Relaxed structures from a DFT study of interstitial H near the interface of Al2O3 on 4H-SiC(0001)

They can include metastable forms and reference structures, such as a clean host or a free molecule. Learned potentials proposed many of the starting structures, and made any amorphous part.

A periodic cell (Al50C75H5O81Si75, charge +1), relaxed in r2SCAN:
286
Lattice="11.0974 0 0 -0.4268 11.0892 0 0.2194 0.2714 24.2736" pbc="T T T"
C 8.162 0.773 0.117
C 10.31 3.056 0.214
C 7.299 3.723 0.204
C 4.265 4.413 0.165
C 6.468 6.632 0.215
C 0.419 8.186 0.198
C 5.569 9.604 0.172
C 0.04 0.066 0.288
C 5.159 1.491 0.305
C 3.412 7.49 0.27
C 8.66 8.89 0.255
C 2.571 10.453 0.275
C 2.197 2.311 0.366
C 1.275 5.212 0.366
C 9.445 5.957 0.419
Si 4.723 6.164 0.745
Si 6.47 0.241 0.792
Si 8.591 2.497 0.78
Si 5.593 3.244 0.823
Si 1.683 6.994 0.849
Si 6.875 8.377 0.777
Si 8.982 10.66 0.848
Si 0.442 1.816 0.872
Si 7.717 5.426 0.886
Si 3.906 9.186 0.887
Si 0.856 9.874 0.873
Si 3.475 1.048 0.971
Si 2.62 4.029 0.984
Si 10.688 4.716 1.041
Si 9.898 7.677 0.977
C 6.454 0.273 2.719
C 8.586 2.5 2.721
C 5.588 3.241 2.737
C 4.719 6.201 2.7
C 6.893 8.416 2.706
C 3.458 1.035 2.819
C 0.476 1.78 2.772
C 2.6 3.998 2.835
C 7.721 5.45 2.779
C 1.73 6.948 2.764
C 9.866 7.685 2.837
C 3.874 9.183 2.768
C 0.899 9.903 2.771
C 9.007 10.645 2.752
C 10.702 4.72 2.877
Si 5.173 7.933 3.328
Si 1.74 0.536 3.409
Si 9.854 1.281 3.386
Si 6.881 2.002 3.354
Si 3.898 2.765 3.42
Si 0.892 3.487 3.449
Si 8.982 4.212 3.424
Si 6.012 4.964 3.352
Si 3.016 5.734 3.376
Si 8.147 7.182 3.396
Si 2.17 8.671 3.4
Si 10.284 9.42 3.411
Si 7.303 10.141 3.369
Si 4.33 10.889 3.403
Si 0.042 6.457 3.453
C 1.747 0.537 5.302
C 9.857 1.283 5.292
C 6.873 2.006 5.269
C 3.89 2.757 5.308
C 0.895 3.489 5.328
C 8.991 4.229 5.318
C 6.019 4.96 5.27
C 3.004 5.713 5.288
C 0.045 6.454 5.334
C 8.148 7.19 5.296
C 5.163 7.92 5.259
C 2.174 8.669 5.3
C 10.286 9.421 5.303
C 7.296 10.139 5.278
C 4.316 10.883 5.296
Si 4.715 6.162 5.729
Si 6.449 0.283 5.913
Si 3.457 1.027 5.921
Si 0.467 1.763 5.934
Si 8.57 2.503 5.926
Si 5.603 3.234 5.908
Si 2.6 3.978 5.926
Si 10.708 4.725 5.944
Si 7.725 5.473 5.925
Si 1.744 6.957 5.945
Si 9.857 7.696 5.928
Si 6.881 8.422 5.914
Si 3.876 9.164 5.918
Si 0.895 9.904 5.93
Si 9.002 10.647 5.918
H 5.107 7.069 7.18
C 6.441 0.288 7.8
C 3.461 1.04 7.805
C 0.479 1.773 7.818
C 8.568 2.51 7.816
C 5.614 3.268 7.795
C 2.619 4.009 7.811
C 10.715 4.726 7.827
C 7.733 5.477 7.814
C 1.748 6.946 7.832
C 9.856 7.7 7.807
C 6.865 8.42 7.818
C 3.883 9.165 7.823
C 0.904 9.899 7.816
C 9.003 10.654 7.805
C 4.75 6.271 7.866
Si 8.138 0.782 8.445
Si 5.172 1.531 8.428
Si 2.19 2.271 8.448
Si 10.28 2.994 8.444
Si 4.329 4.464 8.425
Si 8.579 8.933 8.45
Si 10.72 11.13 8.442
Si 7.317 3.765 8.465
Si 1.322 5.22 8.466
Si 9.447 5.979 8.455
Si 6.535 6.706 8.543
Si 3.405 7.481 8.515
Si 0.46 8.178 8.46
Si 5.593 9.66 8.476
Si 2.602 10.414 8.458
C 8.116 0.78 10.338
C 5.173 1.555 10.297
C 10.268 2.984 10.324
C 4.33 4.504 10.312
C 9.454 5.999 10.324
C 8.57 8.939 10.327
C 10.726 11.117 10.325
C 2.198 2.284 10.354
C 7.32 3.796 10.377
C 1.325 5.207 10.366
C 6.473 6.703 10.391
C 3.444 7.449 10.387
C 0.476 8.163 10.351
C 5.583 9.654 10.378
C 2.606 10.425 10.361
Si 0.475 1.763 10.912
Si 8.552 2.499 10.909
Si 5.619 3.268 10.931
Si 2.62 4.008 10.948
Si 8.996 10.659 10.922
Si 6.403 0.3 10.989
Si 3.485 1.068 10.964
Si 10.688 4.723 10.952
Si 4.757 6.221 10.969
Si 1.734 6.919 10.992
Si 9.853 7.723 10.976
Si 6.877 8.436 11.029
Si 3.874 9.177 10.983
Si 0.903 9.882 10.963
Si 7.796 5.53 11.065
H 0.515 1.72 12.385
O 10.585 4.672 12.533
H 4.721 6.172 12.456
O 6.178 0.359 12.617
O 3.624 1.156 12.636
O 8.423 2.444 12.564
O 5.591 3.202 12.597
O 2.777 4.027 12.623
O 1.815 6.87 12.649
O 9.745 7.899 12.626
O 6.911 8.293 12.623
O 3.762 9.268 12.628
O 0.886 9.677 12.603
O 9.069 10.742 12.553
O 8.016 5.694 12.69
Al 4.249 10.844 13.497
Al 3.988 2.899 13.578
Al 8.12 7.438 13.583
Al 9.35 4.13 13.671
Al 1.993 8.492 13.702
Al 10.174 9.443 13.71
Al 9.567 1.057 13.764
Al 6.899 2.365 13.76
Al 2.546 5.436 13.942
O 10.323 2.638 14.13
O 10.502 11.14 14.401
O 7.962 1.032 14.609
O 5.13 1.939 14.632
O 7.731 3.775 14.595
O 8.7 8.921 14.628
O 2.709 10.165 14.605
O 3.927 4.4 14.732
O 2.876 7.1 14.733
O 0.461 8.747 14.784
O 2.053 1.733 14.856
Al 1.112 11.106 14.883
O 1.256 4.578 14.958
Al 0.701 2.832 15.053
O 9.755 5.252 15.053
O 5.157 10.458 15.137
O 7.612 6.831 15.247
Al 7.924 5.144 15.737
Al 6.688 11.182 15.784
Al 0.128 5.514 15.985
Al 3.827 9.623 16.072
Al 8.143 8.392 16.232
Al 4.743 1.392 16.255
Al 4.441 4.413 16.419
Al 2.842 7.176 16.495
O 10.957 2.399 16.624
O 0.979 6.899 16.645
Al 0.372 8.626 16.613
O 0.592 10.707 16.614
O 6.234 4.397 16.754
O 4.531 8.011 16.824
O 2.311 8.899 16.85
O 6.403 1.391 16.891
O 7.365 10.018 16.905
O 3.473 11.134 17.024
O 4.057 2.792 17.135
O 9.701 8.466 17.153
O 8.88 5.066 17.318
O 3.254 5.546 17.267
Al 0.231 0.965 17.576
O 0.339 4.711 17.635
Al 6.852 2.957 17.689
Al 10.034 3.575 17.746
O 7.289 7.448 17.72
Al 1.92 10.462 17.856
O 8.529 2.625 18.087
Al 5.625 7.779 18.206
O 1.849 1.121 18.38
Al 1.873 5.182 18.408
Al 8.641 6.478 18.362
O 9.658 11.218 18.545
Al 3.286 2.133 18.58
O 0.576 9.077 18.611
Al 7.115 10.311 18.688
O 5.538 9.482 18.889
Al 9.894 9.08 18.975
O 10.641 2.601 19.215
O 2.382 3.572 19.203
Al 9.147 1.459 19.396
O 6.16 3.457 19.351
O 9.82 7.241 19.422
O 2.685 10.012 19.354
O 4.602 1.189 19.47
O 5.354 6.454 19.51
O 7.365 0.812 19.555
O 8.181 9.299 19.613
O 1.686 6.444 19.678
Al 4.302 10.471 19.669
O 8.131 5.505 19.766
Al 1.778 8.422 19.823
Al 6.47 5.112 19.937
Al 1.017 2.832 20.099
Al 5.926 2.039 20.443
O 3.383 8.134 20.592
Al 9.43 6.282 20.92
O 1.515 1.361 21.037
Al 4.418 6.887 21.048
O 10.202 9.693 20.953
O 9.617 1.162 21.197
O 0.671 4.174 21.175
Al 1.497 5.809 21.419
Al 8.51 9.178 21.405
O 4.508 10.331 21.435
Al 11.154 0.259 21.481
O 1.363 9.081 21.513
O 4.422 2.55 21.597
O 3.414 5.468 21.596
O 11.016 6.837 21.735
O 8.277 7.389 21.712
O 7.202 2.332 21.789
O 6.438 5.137 21.778
O 5.72 7.874 21.851
O 9.245 4.681 22.013
Al 3.022 9.327 22.029
O 7.265 10.355 21.966
Al 2.986 1.432 22.113
Al 8.258 0.936 22.372
Al 7.653 3.949 22.508
Al -0.015 8.521 22.514
Al 5.748 9.593 22.476
Al 3.933 4.056 22.599
Al 6.876 6.777 22.558
Al 10.839 4.184 22.721
O 2.746 10.952 23.029
O 0.378 0.34 23.138
O 3.508 8.035 23.118
O 9.357 9.14 23.117
O 2.598 2.806 23.167
O 1.22 5.239 23.213
H 5.353 1.752 23.485
H 9.721 6.277 23.605

A periodic cell (Al50C75H5O81Si75, net moment 1 μB), relaxed in r2SCAN:
286
Lattice="11.0974 0 0 -0.4268 11.0892 0 0.2194 0.2714 24.2736" pbc="T T T"
C 8.173 0.775 0.116
C 10.323 3.059 0.213
C 7.312 3.725 0.201
C 4.278 4.417 0.164
C 6.482 6.635 0.214
C 0.434 8.187 0.202
C 5.581 9.606 0.172
C 0.053 0.069 0.288
C 5.17 1.492 0.3
C 3.426 7.492 0.268
C 8.673 8.892 0.254
C 2.582 10.455 0.278
C 2.209 2.315 0.369
C 1.29 5.215 0.368
C 9.461 5.959 0.412
Si 6.48 0.243 0.796
Si 8.603 2.499 0.782
Si 5.605 3.245 0.825
Si 4.737 6.167 0.755
Si 6.887 8.379 0.782
Si 8.995 10.662 0.85
Si 0.455 1.82 0.877
Si 7.732 5.429 0.886
Si 1.7 6.995 0.86
Si 3.919 9.186 0.893
Si 0.869 9.876 0.88
Si 3.488 1.051 0.973
Si 2.636 4.034 0.993
Si 10.704 4.72 1.043
Si 9.911 7.678 0.981
C 6.467 0.274 2.716
C 8.6 2.501 2.716
C 5.603 3.241 2.73
C 4.738 6.202 2.695
C 6.905 8.418 2.704
C 9.02 10.648 2.749
C 3.471 1.04 2.817
C 0.49 1.786 2.772
C 2.619 4.006 2.839
C 7.74 5.451 2.77
C 1.749 6.949 2.769
C 9.88 7.687 2.834
C 3.888 9.184 2.769
C 0.912 9.907 2.772
C 10.72 4.722 2.873
Si 5.185 7.927 3.348
Si 1.755 0.541 3.412
Si 9.869 1.283 3.388
Si 6.894 2.004 3.354
Si 3.914 2.77 3.426
Si 9.001 4.213 3.422
Si 6.03 4.964 3.358
Si 3.047 5.741 3.406
Si 8.159 7.183 3.398
Si 2.184 8.674 3.408
Si 10.296 9.421 3.413
Si 7.314 10.141 3.371
Si 4.342 10.892 3.406
Si 0.911 3.494 3.455
Si 0.059 6.46 3.456
C 6.05 4.952 5.244
C 1.76 0.545 5.3
C 9.873 1.283 5.29
C 6.889 2.002 5.265
C 3.907 2.762 5.31
C 0.918 3.497 5.33
C 9.02 4.224 5.309
C 3.054 5.729 5.303
C 0.059 6.459 5.331
C 8.159 7.191 5.293
C 5.178 7.924 5.262
C 2.186 8.677 5.304
C 10.295 9.423 5.299
C 7.309 10.141 5.274
C 4.326 10.891 5.293
Si 6.46 0.282 5.912
Si 3.468 1.035 5.927
Si 0.482 1.772 5.935
Si 8.585 2.503 5.921
Si 5.624 3.24 5.906
Si 2.627 4 5.935
Si 10.729 4.729 5.945
Si 7.744 5.462 5.912
Si 4.791 6.179 5.859
Si 1.769 6.954 5.939
Si 9.865 7.697 5.929
Si 6.877 8.422 5.915
Si 3.899 9.162 5.915
Si 0.9 9.913 5.928
Si 9.01 10.649 5.917
C 4.932 6.047 7.712
C 6.447 0.278 7.801
C 3.456 1.059 7.811
C 0.479 1.782 7.82
C 8.581 2.507 7.811
C 5.634 3.225 7.797
C 2.625 4.009 7.821
C 10.733 4.732 7.829
C 7.777 5.462 7.797
C 1.695 6.944 7.812
C 9.843 7.711 7.807
C 6.862 8.424 7.807
C 3.895 9.236 7.798
C 0.881 9.928 7.804
C 8.997 10.656 7.804
H 4.183 6.772 8.022
Si 8.137 0.784 8.439
Si 5.179 1.517 8.425
Si 2.189 2.286 8.448
Si 10.286 3.003 8.438
Si 7.325 3.762 8.45
Si 4.353 4.432 8.428
Si 9.459 5.982 8.445
Si 6.522 6.684 8.445
Si 8.564 8.932 8.442
Si 10.708 11.144 8.434
Si 1.338 5.227 8.467
Si 0.444 8.206 8.466
Si 5.593 9.653 8.468
Si 2.579 10.432 8.469
Si 2.999 7.897 8.688
C 8.113 0.787 10.337
C 5.17 1.558 10.301
C 10.266 2.993 10.321
C 4.323 4.493 10.322
C 9.449 6.005 10.32
C 6.461 6.708 10.33
C 8.557 8.945 10.323
C 10.717 11.126 10.323
C 2.19 2.296 10.36
C 7.318 3.798 10.369
C 1.324 5.22 10.376
C 3.419 7.479 10.434
C 0.453 8.173 10.369
C 5.573 9.663 10.381
C 2.598 10.449 10.385
Si 0.469 1.77 10.909
Si 8.551 2.507 10.899
Si 5.618 3.274 10.924
Si 10.682 4.732 10.948
Si 4.755 6.226 10.923
Si 8.988 10.662 10.915
Si 6.401 0.308 10.988
Si 3.479 1.089 10.97
Si 2.619 4.017 10.951
Si 7.778 5.541 11.036
Si 1.707 6.928 11.025
Si 9.833 7.728 10.976
Si 6.861 8.427 11.002
Si 3.871 9.207 11.021
Si 0.893 9.894 10.97
H 0.5 1.722 12.384
H 4.73 6.189 12.416
O 10.578 4.676 12.532
O 6.186 0.39 12.624
O 3.623 1.19 12.648
O 8.429 2.447 12.562
O 5.604 3.21 12.599
O 2.775 4.041 12.633
O 9.724 7.902 12.631
O 6.892 8.281 12.601
O 0.874 9.69 12.618
O 9.065 10.743 12.551
O 7.995 5.701 12.669
O 1.786 6.871 12.683
O 3.772 9.307 12.663
Al 4.249 10.889 13.509
Al 4.008 2.927 13.564
Al 8.099 7.435 13.566
Al 6.901 2.356 13.741
Al 9.342 4.126 13.659
Al 1.981 8.505 13.716
Al 10.152 9.446 13.705
Al 9.562 1.062 13.755
Al 2.54 5.446 13.942
O 10.317 2.64 14.136
O 10.477 11.137 14.417
O 7.96 1.036 14.612
O 5.12 1.94 14.631
O 7.726 3.774 14.591
O 8.676 8.927 14.625
O 2.693 10.174 14.625
O 3.929 4.412 14.736
O 2.877 7.111 14.743
O 0.446 8.756 14.793
O 2.025 1.718 14.888
Al 1.088 11.098 14.888
O 1.255 4.578 14.968
O 9.751 5.248 15.05
Al 0.692 2.833 15.06
O 7.607 6.829 15.242
O 5.147 10.481 15.153
Al 7.927 5.143 15.728
Al 6.688 11.191 15.789
Al 0.122 5.515 15.985
Al 3.815 9.631 16.076
Al 8.134 8.392 16.228
Al 4.738 1.39 16.254
Al 4.438 4.415 16.422
Al 2.838 7.181 16.501
O 10.943 2.407 16.633
O 0.972 6.902 16.646
Al 0.363 8.628 16.619
O 0.577 10.699 16.625
O 6.23 4.401 16.758
O 4.526 8.018 16.831
O 6.398 1.398 16.895
O 2.305 8.9 16.862
O 7.36 10.022 16.909
O 3.466 11.139 17.038
O 4.053 2.793 17.136
O 9.691 8.464 17.157
O 8.878 5.073 17.316
O 3.251 5.55 17.272
Al 0.221 0.966 17.571
O 0.334 4.717 17.64
Al 6.845 2.963 17.693
O 7.282 7.451 17.719
Al 10.027 3.582 17.753
Al 1.911 10.464 17.862
O 8.522 2.636 18.095
Al 5.62 7.784 18.212
O 1.837 1.125 18.38
Al 1.87 5.184 18.411
Al 8.638 6.485 18.36
O 9.646 11.229 18.543
Al 3.28 2.131 18.578
O 0.572 9.076 18.617
Al 7.115 10.315 18.691
O 5.535 9.488 18.891
Al 9.891 9.081 18.984
O 10.633 2.614 19.226
O 2.379 3.573 19.2
Al 9.142 1.467 19.402
O 6.154 3.463 19.355
O 9.821 7.241 19.422
O 2.677 10.021 19.363
O 4.598 1.193 19.472
O 5.353 6.461 19.515
O 7.362 0.815 19.556
O 8.177 9.296 19.614
O 1.688 6.448 19.681
Al 4.298 10.475 19.672
O 8.13 5.51 19.762
Al 1.777 8.425 19.829
Al 6.469 5.118 19.942
Al 1.015 2.836 20.102
Al 5.921 2.046 20.449
O 3.386 8.14 20.589
Al 9.433 6.282 20.92
O 10.203 9.704 20.938
O 1.517 1.366 21.036
Al 4.42 6.896 21.061
O 9.618 1.165 21.2
O 0.678 4.179 21.177
Al 1.504 5.812 21.424
Al 8.518 9.181 21.408
O 4.515 10.332 21.436
Al 11.155 0.262 21.484
O 1.365 9.08 21.518
O 4.424 2.554 21.598
O 3.42 5.47 21.595
O 11.021 6.839 21.733
O 8.284 7.392 21.711
O 7.206 2.336 21.786
O 6.445 5.142 21.779
O 5.73 7.879 21.849
O 9.252 4.683 22.007
Al 3.025 9.332 22.035
O 7.273 10.358 21.965
Al 2.985 1.437 22.119
Al 8.262 0.94 22.379
Al 7.66 3.952 22.511
Al -0.002 8.514 22.53
Al 5.756 9.597 22.481
Al 3.938 4.061 22.608
Al 6.884 6.781 22.562
Al 10.847 4.192 22.727
O 2.751 10.955 23.027
O 0.389 0.343 23.137
O 3.517 8.031 23.111
O 9.372 9.141 23.112
O 2.601 2.814 23.168
O 1.232 5.248 23.212
H 5.362 1.749 23.48
H 9.74 6.281 23.599

A periodic cell (Al50C75H5O81Si75, net moment 1 μB), relaxed in r2SCAN:
286
Lattice="11.0974 0 0 -0.4268 11.0892 0 0.2194 0.2714 24.2736" pbc="T T T"
C 8.16 0.782 0.119
C 10.308 3.063 0.214
C 7.297 3.732 0.209
C 4.263 4.421 0.169
C 6.463 6.64 0.225
C 0.416 8.197 0.188
C 5.567 9.614 0.176
C 0.038 0.073 0.286
C 5.158 1.501 0.31
C 3.41 7.498 0.272
C 8.656 8.899 0.253
C 2.57 10.46 0.278
C 2.194 2.315 0.36
C 1.272 5.22 0.362
C 9.441 5.965 0.417
Si 6.468 0.25 0.802
Si 8.588 2.506 0.789
Si 5.591 3.255 0.836
Si 4.718 6.172 0.765
Si 1.677 7.005 0.845
Si 6.872 8.386 0.788
Si 0.439 1.822 0.874
Si 7.714 5.435 0.899
Si 3.905 9.192 0.896
Si 0.855 9.882 0.876
Si 8.981 10.666 0.851
Si 3.474 1.056 0.975
Si 2.614 4.031 0.981
Si 10.686 4.725 1.043
Si 9.896 7.687 0.974
C 6.454 0.283 2.724
C 8.584 2.509 2.724
C 5.588 3.257 2.745
C 4.707 6.208 2.722
C 1.717 6.96 2.745
C 6.889 8.425 2.709
C 3.458 1.045 2.82
C 0.473 1.784 2.769
C 2.592 3.996 2.82
C 7.716 5.461 2.785
C 9.865 7.698 2.826
C 3.875 9.19 2.772
C 0.9 9.911 2.769
C 9.007 10.653 2.75
C 10.7 4.727 2.875
Si 1.742 0.543 3.412
Si 9.852 1.287 3.391
Si 6.877 2.016 3.365
Si 3.897 2.778 3.426
Si 0.888 3.489 3.45
Si 8.981 4.222 3.433
Si 6.003 4.984 3.385
Si 2.99 5.735 3.365
Si 0.034 6.468 3.45
Si 8.149 7.196 3.4
Si 5.17 7.935 3.356
Si 2.171 8.675 3.402
Si 10.286 9.429 3.413
Si 7.304 10.15 3.379
Si 4.33 10.897 3.41
C 2.801 5.666 5.226
C 1.753 0.544 5.303
C 9.858 1.288 5.293
C 6.872 2.02 5.277
C 3.892 2.773 5.312
C 0.88 3.473 5.327
C 9.012 4.23 5.32
C 6.062 4.952 5.273
C 0.009 6.466 5.329
C 8.167 7.213 5.287
C 5.192 7.995 5.256
C 2.18 8.668 5.3
C 10.295 9.433 5.304
C 7.316 10.165 5.281
C 4.318 10.895 5.3
H 3.756 5.98 5.624
Si 6.456 0.295 5.917
Si 3.465 1.039 5.926
Si 0.463 1.761 5.937
Si 8.573 2.513 5.93
Si 5.605 3.259 5.925
Si 2.572 3.959 5.937
Si 10.712 4.726 5.945
Si 7.759 5.489 5.944
Si 1.69 6.967 5.944
Si 9.852 7.711 5.931
Si 6.906 8.446 5.939
Si 3.889 9.169 5.927
Si 0.906 9.909 5.932
Si 9.011 10.66 5.922
Si 5.354 6.395 6.155
C 6.45 0.297 7.804
C 3.471 1.043 7.81
C 0.486 1.773 7.822
C 8.578 2.514 7.82
C 5.62 3.271 7.811
C 2.623 4 7.819
C 10.73 4.732 7.829
C 7.765 5.477 7.832
C 1.764 6.948 7.826
C 9.87 7.708 7.813
C 6.891 8.457 7.836
C 3.898 9.173 7.822
C 0.916 9.904 7.818
C 9.018 10.661 7.809
C 4.766 6.227 7.891
Si 8.147 0.787 8.445
Si 5.184 1.54 8.431
Si 10.29 3 8.444
Si 4.334 4.49 8.448
Si 10.731 11.133 8.443
Si 2.198 2.273 8.451
Si 7.327 3.775 8.469
Si 1.34 5.222 8.461
Si 9.46 5.984 8.462
Si 6.504 6.72 8.488
Si 3.467 7.454 8.464
Si 0.48 8.179 8.459
Si 8.592 8.941 8.46
Si 5.607 9.667 8.475
Si 2.618 10.412 8.457
C 8.127 0.781 10.342
C 5.184 1.553 10.303
C 10.279 2.988 10.327
C 4.336 4.487 10.344
C 9.473 6.004 10.333
C 8.587 8.941 10.336
C 10.736 11.119 10.327
C 2.206 2.282 10.361
C 7.33 3.797 10.385
C 1.341 5.207 10.367
C 6.491 6.705 10.378
C 3.464 7.446 10.363
C 0.494 8.166 10.354
C 5.594 9.655 10.383
C 2.619 10.425 10.363
Si 0.484 1.764 10.912
Si 8.562 2.502 10.907
Si 5.628 3.268 10.935
Si 9.007 10.66 10.921
Si 6.412 0.297 10.99
Si 3.496 1.067 10.964
Si 2.633 4.005 10.955
Si 10.706 4.728 10.954
Si 4.776 6.22 10.957
Si 1.761 6.921 10.975
Si 9.871 7.725 10.978
Si 6.888 8.426 11.022
Si 3.884 9.167 10.972
Si 0.916 9.886 10.96
Si 7.805 5.538 11.056
H 0.515 1.719 12.387
H 4.729 6.189 12.449
O 10.608 4.672 12.538
O 6.188 0.356 12.622
O 3.635 1.157 12.642
O 8.437 2.442 12.569
O 5.611 3.198 12.607
O 2.776 4.02 12.637
O 1.837 6.874 12.64
O 9.761 7.902 12.633
O 6.925 8.292 12.622
O 3.759 9.26 12.625
O 0.895 9.691 12.606
O 9.08 10.745 12.556
O 8.039 5.688 12.691
Al 4.254 10.838 13.487
Al 4.01 2.907 13.572
Al 8.133 7.437 13.576
Al 9.354 4.142 13.659
Al 2.013 8.497 13.684
Al 10.175 9.452 13.702
Al 9.571 1.068 13.757
Al 6.909 2.368 13.759
Al 2.555 5.439 13.931
O 10.325 2.647 14.138
O 10.495 11.145 14.412
O 7.968 1.037 14.614
O 5.138 1.95 14.642
O 7.739 3.778 14.6
O 8.709 8.922 14.63
O 2.72 10.162 14.607
O 3.937 4.407 14.733
O 2.88 7.102 14.734
O 0.475 8.768 14.782
O 2.046 1.714 14.875
Al 1.108 11.087 14.875
O 1.267 4.575 14.964
Al 0.707 2.828 15.053
O 9.762 5.259 15.052
O 5.161 10.462 15.139
O 7.619 6.834 15.248
Al 7.936 5.148 15.732
Al 6.69 11.188 15.783
Al 0.136 5.514 15.98
Al 3.829 9.626 16.07
Al 8.147 8.395 16.229
Al 4.742 1.394 16.255
Al 4.443 4.414 16.419
Al 2.843 7.178 16.493
O 10.959 2.404 16.63
O 0.979 6.905 16.64
Al 0.374 8.632 16.609
O 0.592 10.698 16.617
O 6.233 4.4 16.76
O 4.534 8.012 16.825
O 6.402 1.391 16.897
O 2.316 8.899 16.856
O 7.367 10.022 16.905
O 3.476 11.134 17.028
O 4.056 2.794 17.138
O 9.703 8.47 17.155
O 8.882 5.069 17.318
O 3.254 5.549 17.27
Al 0.233 0.961 17.564
O 0.341 4.717 17.636
Al 6.85 2.96 17.69
Al 10.035 3.579 17.746
O 7.29 7.452 17.721
Al 1.923 10.462 17.855
O 8.529 2.63 18.085
Al 5.625 7.782 18.209
O 1.847 1.122 18.375
Al 1.874 5.185 18.41
Al 8.639 6.479 18.362
O 9.658 11.228 18.543
Al 3.283 2.133 18.581
O 0.578 9.077 18.616
Al 7.117 10.317 18.687
O 5.539 9.487 18.89
Al 9.896 9.079 18.978
O 10.634 2.616 19.224
O 2.38 3.573 19.203
Al 9.147 1.466 19.396
O 6.159 3.462 19.355
O 9.818 7.242 19.422
O 2.685 10.018 19.357
O 4.601 1.193 19.472
O 5.354 6.46 19.515
O 7.365 0.817 19.553
O 8.182 9.303 19.612
O 1.687 6.448 19.68
Al 4.303 10.474 19.672
O 8.129 5.509 19.765
Al 1.78 8.426 19.825
Al 6.468 5.117 19.943
Al 1.013 2.839 20.103
Al 5.923 2.046 20.448
O 3.386 8.14 20.59
Al 9.426 6.286 20.922
O 10.202 9.698 20.948
O 1.514 1.366 21.033
Al 4.419 6.895 21.059
O 9.614 1.165 21.197
O 0.667 4.182 21.175
Al 1.494 5.815 21.422
Al 8.508 9.184 21.407
O 4.51 10.335 21.436
Al 11.151 0.264 21.48
O 1.365 9.083 21.512
O 4.423 2.556 21.597
O 3.414 5.472 21.596
O 11.014 6.845 21.732
O 8.274 7.393 21.712
O 7.202 2.339 21.789
O 6.437 5.145 21.782
O 5.725 7.882 21.852
O 9.242 4.686 22.012
Al 3.021 9.333 22.033
O 7.263 10.363 21.963
Al 2.984 1.436 22.113
Al 8.257 0.943 22.379
Al 7.65 3.955 22.517
Al -0.016 8.529 22.515
Al 5.748 9.601 22.484
Al 3.933 4.063 22.606
Al 6.875 6.784 22.57
Al 10.836 4.192 22.725
O 2.746 10.957 23.026
O 0.377 0.344 23.135
O 3.514 8.036 23.115
O 9.352 9.15 23.112
O 2.594 2.812 23.159
O 1.216 5.247 23.208
H 5.355 1.764 23.489
H 9.714 6.282 23.604
